Relaxed crystal structures

RuSb2 (Pnnm), relaxed in optB86b-vdW:
{"group": "Pnnm", "cell": {"a": 5.99, "b": 6.718, "c": 3.207}, "sites": [["Ru", "2a", 0, 0, 0], ["Sb", "4g", 0.182, 0.3575, 0]]}

NbRuSb (F-43m), relaxed in optB86b-vdW:
{"group": "F-43m", "cell": {"a": 6.158}, "sites": [["Nb", "4a", 0, 0, 0], ["Sb", "4b", 0.5, 0.5, 0.5], ["Ru", "4c", 0.25, 0.25, 0.25]]}

ThRhSb (F-43m), relaxed in optB86b-vdW:
{"group": "F-43m", "cell": {"a": 6.685}, "sites": [["Th", "4a", 0, 0, 0], ["Sb", "4b", 0.5, 0.5, 0.5], ["Rh", "4c", 0.25, 0.25, 0.25]]}

AcPtSb (F-43m), relaxed in optB86b-vdW:
{"group": "F-43m", "cell": {"a": 7.006}, "sites": [["Ac", "4a", 0, 0, 0], ["Sb", "4b", 0.5, 0.5, 0.5], ["Pt", "4c", 0.25, 0.25, 0.25]]}

CaThPt2Sb2 (P-4m2), relaxed in optB86b-vdW:
{"group": "P-4m2", "cell": {"a": 4.773, "c": 6.671}, "sites": [["Ca", "1a", 0, 0, 0], ["Th", "1c", 0.5, 0.5, 0.5], ["Sb", "1b", 0.5, 0.5, 0], ["Sb", "1d", 0, 0, 0.5], ["Pt", "2g", 0, 0.5, 0.2621]]}

MgZrPt2Sb2 (P-4m2), relaxed in optB86b-vdW:
{"group": "P-4m2", "cell": {"a": 4.513, "c": 6.324}, "sites": [["Mg", "1a", 0, 0, 0], ["Zr", "1c", 0.5, 0.5, 0.5], ["Sb", "1b", 0.5, 0.5, 0], ["Sb", "1d", 0, 0, 0.5], ["Pt", "2g", 0, 0.5, 0.2586]]}

MgHfPt2Sb2 (I-42d), relaxed in optB86b-vdW:
{"group": "I-42d", "cell": {"a": 6.341, "c": 12.722}, "sites": [["Mg", "4a", 0, 0, 0], ["Hf", "4b", 0, 0, 0.5], ["Sb", "8c", 0, 0, 0.2448], ["Pt", "8d", 0.2638, 0.25, 0.125]]}

CaHfPt2Sb2 (P-4m2), relaxed in optB86b-vdW:
{"group": "P-4m2", "cell": {"a": 4.6, "c": 6.406}, "sites": [["Ca", "1a", 0, 0, 0], ["Hf", "1c", 0.5, 0.5, 0.5], ["Sb", "1b", 0.5, 0.5, 0], ["Sb", "1d", 0, 0, 0.5], ["Pt", "2g", 0, 0.5, 0.2779]]}
